Relaxed point defects in BaZrSe3 (Pnma)

Each is one defect in a periodic cell, named by the atoms that it adds and removes. Nearby atoms may have rearranged, and its site needn't be the most stable one. Unless it was free, the lattice is the bulk crystal's, which may come from another functional.

Se in place of one Ba atom (Ba11Se37Zr12, charge -2), loosely relaxed in r2SCAN+rVV10:
60
Lattice="-9.0631 -4.0348 0 0 -12.1043 0 0 4.0348 14.9576" pbc="T T T"
Se -3.062 -11.092 0.073
Se -3.069 -2.98 0.09
Se -3.037 -6.869 0.352
Zr -7.619 -15.15 0.863
Zr -7.611 -11.092 0.877
Zr -7.568 -7.047 0.872
Se -0.32 -9.055 1.525
Se -0.269 -4.992 1.592
Se -0.289 -0.985 1.577
Ba -3.95 -13.083 2.568
Ba -3.964 -9.057 2.599
Ba -4.014 -4.939 2.666
Se -6.494 -11.102 3.216
Se -6.484 -7.03 3.232
Se -6.526 -2.962 3.217
Se -1.951 -11.086 4.249
Se -1.962 -7.029 4.253
Se -1.934 -2.994 4.266
Ba -8.501 -13.086 4.841
Ba -8.467 -9.06 4.845
Ba -8.466 -5.022 4.854
Se -4.772 -9.081 5.88
Se -4.785 -5.04 5.897
Se -4.765 -1.02 5.873
Zr -3.067 -11.121 6.562
Zr -3.064 -7.058 6.563
Zr -3.062 -3.047 6.586
Se -7.494 -11.11 7.334
Se -7.553 -7.071 7.371
Se -7.549 -3.02 7.35
Se -1.532 -9.085 7.521
Se -1.514 -5.066 7.534
Se -1.528 -1.004 7.544
Zr -6.026 -9.076 8.367
Zr -6.042 -5.023 8.415
Zr -5.981 -1.069 8.398
Se -4.296 -11.104 9.035
Se -4.332 -7.063 9.019
Se -4.27 -3.053 9.055
Ba -0.39 -7.199 9.972
Ba -0.597 -3.028 10.07
Ba -0.609 1.016 10.078
Se -7.089 -9.078 10.697
Se -7.18 -4.994 10.659
Se -7.071 -1.141 10.673
Se -2.398 -5.372 11.391
Se -2.653 -9.088 11.726
Se -2.511 -0.933 11.73
Ba -5.128 0.849 12.348
Ba -5.126 -6.867 12.359
Se -3.598 -3.876 12.971
Se -8.874 -11.085 13.362
Se -8.892 -7.025 13.378
Se -8.846 -2.966 13.391
Zr -1.587 -4.988 14.005
Zr -1.524 3.06 14.028
Zr -1.486 -0.896 14.061
Se -6.114 -9.06 14.836
Se -6.135 -5.032 14.946
Se -6.089 -0.975 14.922

Se in place of one Ba atom (Ba11Se37Zr12, charge +1, atomic moments summing to 0.6 μB), relaxed in r2SCAN+rVV10:
60
Lattice="-9.0631 -4.0348 0 0 -12.1043 0 0 4.0348 14.9576" pbc="T T T"
Se -3.083 -7.065 0.025
Se -3.043 -11.087 0.099
Se -3.057 -3.052 0.113
Zr -7.552 -7.045 0.833
Zr -7.589 -15.216 0.88
Zr -7.513 -11.109 0.889
Se -0.269 -1.023 1.57
Se -0.24 -9.08 1.671
Se -0.231 -5.056 1.661
Ba -3.946 -13.112 2.602
Ba -3.98 -9.075 2.629
Ba -3.994 -5.056 2.624
Se -6.481 -11.12 3.242
Se -6.508 -7.069 3.2
Se -6.493 -3.016 3.2
Se -1.898 -3.035 4.205
Se -1.944 -11.102 4.264
Se -1.951 -7.055 4.264
Ba -8.472 -13.12 4.911
Ba -8.449 -9.086 4.882
Ba -8.443 -5.033 4.861
Se -4.778 -9.079 5.929
Se -4.752 -1.051 5.949
Se -4.76 -5.005 5.957
Zr -2.94 -3.025 6.503
Zr -3.063 -11.114 6.555
Zr -3.061 -7.046 6.562
Se -7.576 -11.046 7.403
Se -7.554 -7.117 7.394
Se -7.51 -3.03 7.397
Se -1.551 -9.078 7.554
Se -1.533 -5.035 7.596
Se -1.52 -1.026 7.58
Zr -5.959 -9.089 8.435
Zr -6.132 -5.165 8.417
Zr -6.14 -0.889 8.412
Se -4.419 -3.019 8.949
Se -4.29 -11.129 9.08
Se -4.302 -7.045 9.087
Ba -0.57 -7.12 10.044
Ba -0.557 1.038 10.009
Ba -0.445 -3.035 10.085
Se -7.112 -9.109 10.724
Se -7.132 -4.958 10.716
Se -7.142 -1.076 10.709
Se -3.706 -3.019 11.332
Se -2.658 -9.091 11.75
Se -2.518 -5.148 11.793
Se -2.511 -0.922 11.773
Ba -5.215 -6.96 12.383
Ba -5.204 0.888 12.371
Se -8.897 -11.079 13.371
Se -8.855 -7.066 13.415
Se -8.925 -3.07 13.364
Zr -1.527 3.018 14.051
Zr -1.435 -5.002 14.321
Zr -1.424 -1.017 14.318
Se -6.099 -1.032 14.847
Se -6.086 -9.099 14.87
Se -6.093 -5.044 14.904

Se in place of one Ba atom (Ba11Se37Zr12, charge -1, atomic moments summing to 0.6 μB), relaxed in r2SCAN+rVV10:
60
Lattice="-9.0631 -4.0348 0 0 -12.1043 0 0 4.0348 14.9576" pbc="T T T"
Se -3.065 -11.102 0.084
Se -3.026 -3.005 0.071
Se -2.918 -6.884 0.317
Zr -7.583 -15.151 0.865
Zr -7.596 -11.131 0.866
Zr -7.568 -7.002 0.887
Se -0.279 -9.084 1.541
Se -0.248 -5.025 1.558
Se -0.268 -0.985 1.564
Ba -3.94 -13.1 2.584
Ba -3.984 -9.07 2.63
Ba -4.011 -4.951 2.666
Se -6.493 -11.112 3.203
Se -6.492 -7.031 3.23
Se -6.518 -2.974 3.214
Se -1.95 -11.082 4.24
Se -1.964 -7.034 4.238
Se -1.937 -3.006 4.255
Ba -8.472 -9.065 4.849
Ba -8.494 -13.087 4.861
Ba -8.477 -5.024 4.865
Se -4.78 -9.077 5.883
Se -4.79 -5.039 5.893
Se -4.781 -1.01 5.869
Zr -3.072 -11.122 6.554
Zr -3.069 -7.057 6.559
Zr -3.075 -3.039 6.578
Se -7.517 -11.091 7.35
Se -7.528 -7.066 7.366
Se -7.561 -3.022 7.355
Se -1.54 -9.08 7.519
Se -1.525 -5.051 7.531
Se -1.532 -1.003 7.528
Zr -6.025 -9.078 8.368
Zr -6.033 -5.002 8.416
Zr -6.012 -1.057 8.396
Se -4.294 -11.11 9.034
Se -4.313 -7.052 9.034
Se -4.284 -3.028 9.048
Ba -0.478 -7.149 9.981
Ba -0.516 -2.996 10.018
Ba -0.645 1.009 10.062
Se -7.098 -9.107 10.697
Se -7.159 -4.962 10.673
Se -7.141 -1.1 10.653
Se -2.46 -5.155 11.462
Se -2.666 -9.055 11.72
Se -2.505 -1.042 11.75
Ba -5.197 -6.941 12.332
Ba -5.106 0.805 12.314
Se -3.804 -3.954 13.155
Se -8.884 -11.079 13.36
Se -8.877 -7.073 13.371
Se -8.803 -2.91 13.351
Zr -1.37 -0.827 14.012
Zr -1.53 3.067 14.018
Zr -1.57 -5.037 14.054
Se -6.082 -9.087 14.825
Se -6.122 -5.025 14.949
Se -6.056 -0.999 14.908

Ba in place of one Se atom (Ba13Se35Zr12, charge +2), relaxed in r2SCAN+rVV10:
60
Lattice="-9.0631 -4.0348 0 0 -12.1043 0 0 4.0348 14.9576" pbc="T T T"
Se -2.846 -3.054 0.027
Se -3.305 -10.893 0.152
Se -3.204 -7.217 0.19
Zr -7.61 -15.064 0.861
Zr -7.578 -11.184 0.856
Zr -7.378 -7.069 1.234
Se -0.195 -4.979 1.546
Se -0.214 -1.131 1.466
Se -0.267 -9.083 1.618
Ba -4.01 -13.144 2.619
Ba -3.9 -4.987 2.607
Ba -3.919 -9.088 2.746
Se -6.49 -11.058 3.172
Se -6.507 -3.076 3.173
Se -6.345 -7.043 3.459
Se -1.937 -11.137 4.227
Se -1.939 -7.018 4.248
Se -1.921 -3.025 4.24
Ba -8.446 -13.103 4.854
Ba -8.493 -5.029 4.922
Ba -8.477 -9.095 4.965
Se -4.82 -9.081 5.932
Se -4.824 -5.032 5.912
Se -4.824 -1.027 5.886
Zr -3.129 -11.104 6.489
Zr -3.063 -3.065 6.529
Zr -3.074 -7.024 6.551
Se -7.537 -11.111 7.446
Se -1.557 -9.036 7.43
Se -7.49 -3.024 7.358
Se -7.532 -7.054 7.461
Se -1.561 -1.059 7.459
Se -1.545 -5.05 7.56
Zr -6.012 -9.08 8.442
Zr -6.005 -5.041 8.403
Zr -6.006 -1.005 8.371
Se -4.259 -3.01 9.039
Se -4.258 -11.124 9.068
Se -4.288 -7.06 9.091
Ba -0.782 1.009 9.597
Ba -0.616 -7.092 10.068
Ba -0.59 -3.042 10.079
Se -7.131 -9.128 10.744
Se -7.195 -4.896 10.741
Se -7.169 -1.095 10.726
Se -2.545 -5.107 11.75
Se -2.391 -9.194 11.861
Se -2.249 -0.848 11.885
Ba -4.774 -2.985 12.22
Ba -5.193 -7.041 12.311
Ba -5.054 0.976 12.381
Ba -8.58 -2.897 12.942
Se -8.884 -11.136 13.397
Se -8.828 -7.096 13.389
Zr -1.473 -5.065 14.111
Zr -1.789 -8.672 14.314
Zr -1.635 -1.429 14.342
Se -6.251 -4.883 14.7
Se -6.021 -9.12 14.83
Se -6.161 -1.134 14.768

Ba in place of one Se atom (Ba13Se35Zr12, charge +4), relaxed in r2SCAN+rVV10:
60
Lattice="-9.0631 -4.0348 0 0 -12.1043 0 0 4.0348 14.9576" pbc="T T T"
Se -2.872 -3.051 0.044
Se -3.269 -10.876 0.119
Se -3.182 -7.252 0.14
Zr -7.578 -15.1 0.914
Zr -7.573 -11.154 0.907
Zr -7.381 -7.056 1.249
Se -0.2 -4.959 1.521
Se -0.213 -1.121 1.462
Se -0.241 -9.089 1.575
Ba -4.012 -13.137 2.686
Ba -3.9 -5.001 2.684
Ba -3.919 -9.087 2.777
Se -6.504 -11.054 3.196
Se -6.507 -3.078 3.203
Se -6.364 -7.049 3.469
Se -1.938 -11.131 4.22
Se -1.935 -7.029 4.239
Se -1.922 -3.022 4.232
Ba -8.464 -13.105 4.882
Ba -8.509 -5.032 4.95
Ba -8.497 -9.091 4.99
Se -4.828 -9.079 5.934
Se -4.825 -5.036 5.911
Se -4.829 -1.023 5.886
Zr -3.133 -11.105 6.486
Zr -3.074 -7.034 6.548
Zr -3.061 -3.068 6.525
Se -7.525 -11.112 7.448
Se -1.564 -9.04 7.426
Se -7.481 -3.025 7.366
Se -7.522 -7.052 7.462
Se -1.573 -1.054 7.454
Se -1.558 -5.051 7.556
Zr -6.012 -9.074 8.442
Zr -5.999 -5.037 8.392
Zr -6.001 -0.998 8.366
Se -4.25 -3.013 9.03
Se -4.254 -11.12 9.068
Se -4.279 -7.063 9.088
Ba -0.775 1.009 9.583
Ba -0.602 -7.103 10.028
Ba -0.585 -3.029 10.036
Se -7.147 -9.121 10.748
Se -7.184 -4.908 10.741
Se -7.159 -1.086 10.731
Se -2.515 -5.114 11.733
Se -2.375 -9.207 11.87
Se -2.249 -0.834 11.889
Ba -4.77 -2.985 12.167
Ba -5.201 -7.04 12.263
Ba -5.08 0.986 12.327
Ba -8.511 -2.927 12.904
Se -8.914 -11.208 13.431
Se -8.876 -7.031 13.409
Zr -1.409 -5.065 14.031
Zr -1.839 -8.73 14.317
Zr -1.705 -1.368 14.342
Se -6.243 -4.896 14.736
Se -6.053 -9.1 14.844
Se -6.14 -1.128 14.787

Ba in place of one Se atom (Ba13Se35Zr12, charge +3, atomic moments summing to 0.6 μB), relaxed in r2SCAN+rVV10:
60
Lattice="-9.0631 -4.0348 0 0 -12.1043 0 0 4.0348 14.9576" pbc="T T T"
Se -2.844 -3.054 0.025
Se -3.299 -10.895 0.138
Se -3.198 -7.226 0.166
Zr -7.602 -15.086 0.885
Zr -7.58 -11.17 0.878
Zr -7.388 -7.063 1.247
Se -0.198 -4.977 1.544
Se -0.215 -1.123 1.476
Se -0.254 -9.086 1.602
Ba -4.005 -13.144 2.641
Ba -3.893 -4.994 2.631
Ba -3.917 -9.087 2.751
Se -6.494 -11.057 3.178
Se -6.506 -3.079 3.182
Se -6.353 -7.046 3.464
Se -1.938 -11.134 4.22
Se -1.938 -7.024 4.243
Se -1.921 -3.025 4.236
Ba -8.453 -13.105 4.864
Ba -8.5 -5.03 4.935
Ba -8.486 -9.094 4.976
Se -4.824 -9.079 5.93
Se -4.824 -5.033 5.912
Se -4.826 -1.025 5.884
Zr -3.132 -11.106 6.483
Zr -3.073 -7.03 6.548
Zr -3.061 -3.07 6.527
Se -7.531 -11.11 7.449
Se -1.561 -9.038 7.427
Se -7.486 -3.024 7.363
Se -7.528 -7.052 7.466
Se -1.569 -1.055 7.457
Se -1.553 -5.051 7.56
Zr -6.013 -9.072 8.444
Zr -6.004 -5.032 8.402
Zr -6.004 -0.996 8.368
Se -4.256 -3.01 9.033
Se -4.256 -11.122 9.064
Se -4.286 -7.061 9.088
Ba -0.784 1.01 9.595
Ba -0.609 -7.096 10.061
Ba -0.586 -3.037 10.073
Se -7.132 -9.128 10.748
Se -7.189 -4.892 10.744
Se -7.159 -1.09 10.728
Se -2.538 -5.111 11.736
Se -2.393 -9.197 11.861
Se -2.251 -0.844 11.884
Ba -4.767 -2.984 12.196
Ba -5.199 -7.037 12.287
Ba -5.059 0.978 12.357
Ba -8.554 -2.891 12.929
Se -8.884 -11.174 13.409
Se -8.834 -7.072 13.395
Zr -1.459 -5.071 14.078
Zr -1.803 -8.691 14.311
Zr -1.652 -1.414 14.335
Se -6.255 -4.886 14.725
Se -6.045 -9.116 14.841
Se -6.155 -1.133 14.786

Ba in place of one Zr atom (Ba13Se36Zr11, charge -2), relaxed in r2SCAN+rVV10:
60
Lattice="-9.0631 -4.0348 0 0 -12.1043 0 0 4.0348 14.9576" pbc="T T T"
Se -3.129 -3.069 0.023
Se -2.921 -11.063 0.12
Zr -7.562 -11.083 0.843
Zr -7.595 -7.081 0.844
Ba -7.644 -15.13 1.09
Se -0.276 -5.051 1.529
Se -0.429 -8.698 1.609
Se -0.46 -1.376 1.603
Ba -3.891 -13.118 2.6
Ba -3.888 -9.047 2.56
Ba -3.945 -5.05 2.6
Se -6.419 -11.072 3.194
Se -6.458 -7.071 3.2
Se -6.204 -3.016 3.696
Se -1.871 -11.083 4.269
Se -1.933 -7.034 4.313
Se -1.931 -3.063 4.314
Ba -8.429 -9.079 4.819
Ba -8.382 -13.087 4.868
Ba -8.402 -5.05 4.87
Se -4.739 -9.085 5.902
Se -4.713 -0.957 5.948
Se -4.729 -5.091 5.951
Zr -3.008 -11.088 6.586
Zr -3.032 -7.079 6.615
Zr -3.035 -3.038 6.606
Se -7.534 -11.088 7.394
Se -7.527 -7.073 7.385
Se -7.532 -3.023 7.419
Se -1.483 -9.082 7.584
Se -1.495 -5.039 7.577
Se -1.492 -1.014 7.568
Zr -6.01 -9.077 8.388
Zr -6.01 -5.037 8.363
Zr -6.004 -0.99 8.379
Se -4.287 -11.082 9.073
Se -4.29 -7.075 9.081
Se -4.3 -3.028 9.06
Ba -0.668 -7.075 10.096
Ba -0.623 -3.028 10.092
Ba -0.636 1.003 10.107
Se -7.149 -9.075 10.674
Se -7.154 -5.055 10.662
Se -7.154 -1.012 10.668
Se -2.674 -9.121 11.749
Se -2.613 -5.022 11.716
Se -2.648 -1.007 11.7
Ba -5.113 -7.027 12.337
Ba -5.149 -3.061 12.307
Ba -5.227 0.993 12.411
Se -8.931 -11.117 13.224
Se -8.842 -7.023 13.319
Se -8.884 -3.054 13.328
Zr -1.451 -4.996 14.044
Zr -1.547 -1.002 14.053
Zr -1.481 3.028 14.054
Se -5.95 -8.837 14.781
Se -6.045 -5.04 14.841
Se -6.011 -1.26 14.77
Se -3.067 -3.022 14.943

Ba in place of one Zr atom (Ba13Se36Zr11, charge -1, atomic moments summing to 0.7 μB), relaxed in r2SCAN+rVV10:
60
Lattice="-9.0631 -4.0348 0 0 -12.1043 0 0 4.0348 14.9576" pbc="T T T"
Se -3.068 -7.044 0.018
Se -2.964 -11.077 0.107
Se -3.119 -3.067 0.053
Zr -7.589 -7.09 0.847
Zr -7.571 -11.069 0.864
Ba -7.63 -15.141 1.088
Se -0.275 -5.053 1.529
Se -0.428 -8.709 1.59
Se -0.452 -1.385 1.592
Ba -3.896 -13.113 2.635
Ba -3.901 -9.058 2.584
Ba -3.942 -5.05 2.636
Se -6.437 -11.078 3.199
Se -6.464 -7.072 3.193
Se -6.21 -3.018 3.704
Se -1.867 -11.082 4.263
Se -1.931 -7.038 4.297
Se -1.927 -3.059 4.306
Ba -8.434 -9.078 4.84
Ba -8.395 -13.084 4.89
Ba -8.409 -5.057 4.889
Se -4.744 -9.086 5.9
Se -4.736 -5.086 5.951
Se -4.718 -0.955 5.951
Zr -3.007 -11.088 6.582
Zr -3.028 -7.085 6.607
Zr -3.032 -3.033 6.605
Se -7.529 -11.086 7.404
Se -7.525 -7.073 7.393
Se -7.53 -3.021 7.421
Se -1.483 -9.08 7.578
Se -1.501 -5.041 7.567
Se -1.492 -1.012 7.563
Zr -6.007 -9.074 8.387
Zr -6.012 -5.035 8.366
Zr -6.002 -0.986 8.384
Se -4.283 -11.082 9.071
Se -4.282 -7.068 9.071
Se -4.291 -3.028 9.056
Ba -0.658 -7.07 10.083
Ba -0.617 -3.028 10.075
Ba -0.623 1.004 10.087
Se -7.146 -9.08 10.683
Se -7.159 -5.055 10.668
Se -7.154 -1.006 10.68
Se -2.666 -9.118 11.738
Se -2.615 -5.017 11.712
Se -2.641 -1.004 11.704
Ba -5.118 -7.026 12.306
Ba -5.145 -3.064 12.278
Ba -5.207 0.994 12.389
Se -8.953 -11.109 13.247
Se -8.86 -7.021 13.325
Se -8.881 -3.042 13.327
Zr -1.463 -5.002 14.032
Zr -1.526 -1.001 14.034
Zr -1.501 3.015 14.037
Se -5.939 -8.828 14.787
Se -6.044 -5.043 14.825
Se -5.979 -1.27 14.767

Zr in place of one Se atom (Ba12Se35Zr13, charge +2, atomic moments summing to 1 μB), loosely relaxed in r2SCAN+rVV10:
60
Lattice="-9.0631 -4.0348 0 0 -12.1043 0 0 4.0348 14.9576" pbc="T T T"
Se -6.095 -13.137 0.008
Se -3.035 -11.081 0.087
Se -3.051 -7.058 0.083
Se -3.032 -3.036 0.096
Zr -7.684 -15.135 0.851
Zr -7.627 -11.095 0.951
Zr -7.632 -7.092 0.953
Se -0.288 -9.077 1.595
Se -0.303 -5.043 1.593
Se -0.286 -0.998 1.622
Ba -3.922 -13.07 2.585
Ba -3.962 -9.064 2.626
Ba -3.94 -5.064 2.572
Se -6.491 -11.083 3.25
Se -6.504 -7.041 3.253
Se -6.502 -3.031 3.401
Se -1.937 -11.069 4.289
Se -1.964 -7.033 4.297
Se -2.059 -3.051 4.268
Ba -8.614 -13.001 4.834
Ba -8.512 -9.053 4.846
Ba -8.666 -5.144 4.863
Se -4.719 -9.071 5.94
Se -4.699 -5.322 5.897
Se -4.697 -0.741 5.895
Zr -5.835 -3.035 5.998
Zr -2.972 -10.986 6.636
Zr -2.96 -7.161 6.659
Zr -2.89 -3.002 6.672
Se -7.617 -10.985 7.364
Se -7.614 -7.14 7.379
Se -1.333 -9.119 7.625
Se -1.441 -0.956 7.645
Se -1.533 -5.048 7.674
Zr -6.001 -9.077 8.401
Zr -5.948 -5.466 8.424
Zr -5.978 -0.58 8.41
Se -4.875 -3.02 8.616
Se -4.213 -10.975 9.148
Se -4.207 -7.202 9.163
Ba -0.551 -3.039 10.149
Ba -0.596 -7.039 10.15
Ba -0.65 0.997 10.195
Se -7.13 -5.036 10.644
Se -7.157 -1.01 10.634
Se -7.107 -9.092 10.723
Se -2.659 -5.014 11.736
Se -2.664 -1.057 11.735
Se -2.624 -9.066 11.788
Ba -5.184 -7.067 12.435
Ba -5.216 -3.027 12.392
Ba -5.17 0.998 12.418
Se -8.849 -11.092 13.418
Se -8.842 -7.065 13.406
Se -8.853 -3.026 13.406
Zr -1.513 -1.012 14.037
Zr -1.553 -5.003 14.056
Zr -1.534 3.011 14.097
Se -6.102 -5.036 14.921
Se -6.113 -0.989 14.942

Zr in place of one Se atom (Ba12Se35Zr13, charge +4, atomic moments summing to 1.1 μB), loosely relaxed in r2SCAN+rVV10:
60
Lattice="-9.0631 -4.0348 0 0 -12.1043 0 0 4.0348 14.9576" pbc="T T T"
Se -3.192 -11.05 0.106
Se -3.213 -7.243 0.147
Se -3.024 -2.996 0.112
Zr -7.59 -15.123 0.903
Zr -7.595 -11.239 0.949
Zr -7.588 -6.935 0.994
Se -0.29 -1.028 1.544
Se -0.269 -9.094 1.599
Se -0.174 -5.044 1.628
Ba -3.974 -13.121 2.682
Ba -3.9 -9.086 2.748
Ba -4.011 -5.02 2.658
Se -6.462 -11.05 3.188
Se -6.468 -7.08 3.218
Se -6.523 -3.026 3.207
Se -1.913 -11.095 4.246
Se -1.934 -7.007 4.223
Se -1.928 -3.034 4.225
Ba -8.451 -13.075 4.904
Ba -8.484 -5.034 4.9
Ba -8.453 -9.062 4.967
Se -4.783 -5.005 5.849
Se -4.811 -9.044 5.914
Se -4.801 -0.984 5.903
Zr -3.102 -11.075 6.509
Zr -3.022 -7.047 6.535
Zr -3.016 -2.967 6.523
Se -7.49 -7.012 7.446
Se -7.449 -3.003 7.369
Se -7.508 -11.075 7.459
Se -1.54 -9.012 7.458
Se -1.539 -5.025 7.517
Se -1.531 -0.981 7.5
Zr -5.883 -5.006 8.205
Zr -5.983 -9.054 8.425
Zr -5.992 -0.954 8.422
Se -4.227 -11.088 9.087
Se -4.252 -7.016 9.057
Se -4.225 -2.989 9.05
Ba -0.629 1.153 9.729
Ba -0.619 -3.041 9.929
Ba -0.589 -7.048 10.069
Se -7.13 -9.035 10.729
Se -7.116 -4.918 10.696
Se -7.137 -1.055 10.749
Se -2.545 -5.003 11.742
Se -2.5 -9.144 11.792
Se -1.872 -0.708 11.978
Ba -5.022 -7.077 12.244
Ba -4.838 -2.874 12.207
Ba -5.145 -11.068 12.309
Zr -8.333 -4.786 12.924
Se -8.899 -11.123 13.401
Se -8.867 -7.242 13.424
Zr -1.541 -5.107 14.09
Zr -1.662 -8.849 14.167
Zr -1.75 -1.171 14.548
Se -6.274 -4.935 14.604
Se -6.156 -1.037 14.759
Se -6.068 -9.104 14.855

Zr in place of one Se atom (Ba12Se35Zr13, charge +6), loosely relaxed in r2SCAN+rVV10:
60
Lattice="-9.0631 -4.0348 0 0 -12.1043 0 0 4.0348 14.9576" pbc="T T T"
Se -6.003 -13.132 0.009
Se -2.941 -11.091 0.079
Se -2.921 -7.054 0.114
Se -3.01 -3.028 0.073
Zr -7.675 -3.457 0.64
Zr -7.74 -10.667 0.678
Zr -7.512 -7.088 0.99
Se -0.231 -1.092 1.644
Se -0.206 -9.078 1.675
Se -0.286 -4.942 1.667
Zr -6.867 -13.125 2.32
Ba -3.384 -0.996 2.584
Ba -3.776 -9.02 2.689
Ba -3.783 -5.073 2.68
Se -6.358 -10.931 3.311
Se -6.419 -7.035 3.274
Se -6.382 -3.214 3.321
Se -1.948 -11.081 4.434
Se -1.877 -7.022 4.381
Se -1.928 -3.047 4.406
Ba -8.411 -9.028 5.005
Ba -8.502 -5.067 5.068
Ba -8.684 -13.092 5.255
Se -4.779 -9.084 5.956
Se -4.767 -5.013 5.957
Zr -3.153 -7.043 6.612
Zr -2.939 -10.826 6.798
Zr -2.877 -3.304 6.777
Se -7.424 -11.134 7.444
Se -7.469 -2.995 7.448
Se -7.518 -7.058 7.489
Se -1.72 -1.006 7.545
Se -1.424 -5.151 7.645
Se -1.525 -8.985 7.75
Zr -5.992 -9.036 8.492
Zr -5.994 -5.069 8.488
Zr -6.131 -1.029 8.634
Se -4.315 -11.169 9.068
Se -4.254 -7.045 9.123
Se -4.301 -2.971 9.051
Ba -0.537 -3.013 10.093
Ba -0.57 0.955 10.126
Ba -0.531 -7.041 10.153
Se -7.088 -9.079 10.789
Se -7.098 -5.043 10.777
Se -7.171 -1.033 10.875
Se -2.561 -9.081 11.709
Se -2.541 -5.031 11.739
Se -2.569 -1.039 11.735
Ba -5.074 -7.054 12.345
Ba -5.063 -3.058 12.34
Ba -5.063 1.001 12.328
Se -8.793 -11.084 13.365
Se -8.781 -7.062 13.362
Se -8.784 -3.041 13.429
Zr -1.553 -5.022 14.041
Zr -1.511 -0.936 14.009
Zr -1.49 2.942 13.975
Se -5.935 -4.99 14.941
Se -5.936 -1.106 14.896

Zr in place of one Se atom (Ba12Se35Zr13, charge +3, atomic moments summing to 1.6 μB), loosely relaxed in r2SCAN+rVV10:
60
Lattice="-9.0631 -4.0348 0 0 -12.1043 0 0 4.0348 14.9576" pbc="T T T"
Se -6.102 -13.144 0.013
Se -3.035 -11.08 0.081
Se -3.049 -7.055 0.08
Se -3.028 -3.038 0.093
Zr -7.708 -15.136 0.823
Zr -7.629 -11.097 0.954
Zr -7.637 -7.092 0.95
Se -0.299 -9.074 1.596
Se -0.307 -5.041 1.594
Se -0.3 -1.001 1.621
Ba -3.954 -5.062 2.549
Ba -3.92 -13.072 2.565
Ba -3.966 -9.063 2.605
Se -6.481 -11.089 3.251
Se -6.499 -7.04 3.25
Se -6.531 -3.027 3.418
Se -1.934 -11.075 4.288
Se -1.978 -7.013 4.293
Se -2.08 -3.067 4.29
Ba -8.634 -12.975 4.806
Ba -8.49 -9.057 4.813
Ba -8.68 -5.173 4.823
Se -4.719 -9.073 5.945
Se -4.701 -5.317 5.895
Se -4.682 -0.75 5.895
Zr -5.837 -3.038 5.974
Zr -2.956 -10.973 6.621
Zr -2.95 -7.177 6.644
Zr -2.826 -2.995 6.712
Se -7.599 -10.986 7.368
Se -7.601 -7.152 7.385
Se -1.339 -9.108 7.62
Se -1.43 -0.954 7.643
Se -1.539 -5.049 7.673
Zr -6.011 -9.08 8.427
Zr -5.966 -5.438 8.431
Zr -5.984 -0.61 8.418
Se -4.803 -3.02 8.616
Se -4.216 -10.99 9.135
Se -4.221 -7.188 9.15
Ba -0.599 -7.044 10.176
Ba -0.544 -3.031 10.194
Ba -0.666 0.999 10.228
Se -7.131 -5.011 10.642
Se -7.156 -1.027 10.631
Se -7.106 -9.095 10.731
Se -2.66 -5.014 11.735
Se -2.664 -1.058 11.735
Se -2.633 -9.061 11.786
Ba -5.184 -7.062 12.448
Ba -5.206 -3.023 12.418
Ba -5.161 0.992 12.429
Se -8.853 -11.09 13.404
Se -8.834 -7.066 13.411
Se -8.85 -3.025 13.407
Zr -1.508 -1.012 14.037
Zr -1.558 -4.997 14.059
Zr -1.538 3.007 14.096
Se -6.11 -5.035 14.924
Se -6.12 -0.983 14.946

Zr in place of one Se atom (Ba12Se35Zr13, charge +1, atomic moments summing to 0.5 μB), loosely relaxed in r2SCAN+rVV10:
60
Lattice="-9.0631 -4.0348 0 0 -12.1043 0 0 4.0348 14.9576" pbc="T T T"
Se -6.091 -13.136 0.005
Se -3.044 -11.082 0.089
Se -3.054 -7.058 0.082
Se -3.035 -3.037 0.098
Zr -7.671 -15.129 0.886
Zr -7.622 -11.092 0.948
Zr -7.624 -7.09 0.947
Se -0.284 -9.073 1.593
Se -0.295 -5.043 1.594
Se -0.281 -1.005 1.618
Ba -3.923 -13.073 2.603
Ba -3.951 -9.064 2.642
Ba -3.943 -5.063 2.59
Se -6.491 -11.086 3.245
Se -6.505 -7.044 3.249
Se -6.515 -3.025 3.413
Se -1.94 -11.07 4.288
Se -1.959 -7.029 4.292
Se -2.053 -3.053 4.266
Ba -8.636 -12.999 4.858
Ba -8.514 -9.062 4.863
Ba -8.677 -5.141 4.865
Se -4.723 -9.066 5.93
Se -4.688 -5.296 5.891
Se -4.694 -0.765 5.888
Zr -5.882 -3.035 6.074
Zr -3 -10.998 6.656
Zr -2.974 -7.132 6.678
Zr -2.918 -3.003 6.675
Se -7.619 -10.996 7.352
Se -7.624 -7.14 7.351
Se -1.349 -9.123 7.622
Se -1.449 -0.965 7.645
Se -1.528 -5.035 7.673
Zr -5.996 -9.065 8.389
Zr -5.943 -5.481 8.376
Zr -5.962 -0.577 8.391
Se -4.858 -3.022 8.649
Se -4.194 -10.969 9.158
Se -4.178 -7.209 9.152
Ba -0.592 -7.043 10.129
Ba -0.534 -3.039 10.134
Ba -0.633 1.001 10.17
Se -7.127 -5.042 10.633
Se -7.157 -1.004 10.636
Se -7.115 -9.095 10.725
Se -2.651 -5.012 11.74
Se -2.654 -1.057 11.738
Se -2.617 -9.068 11.792
Ba -5.187 -7.067 12.403
Ba -5.225 -3.029 12.364
Ba -5.177 1 12.401
Se -8.846 -11.092 13.433
Se -8.848 -7.065 13.406
Se -8.856 -3.026 13.404
Zr -1.514 -1.014 14.043
Zr -1.55 -5.01 14.059
Zr -1.531 3.014 14.099
Se -6.093 -5.038 14.917
Se -6.111 -0.989 14.941
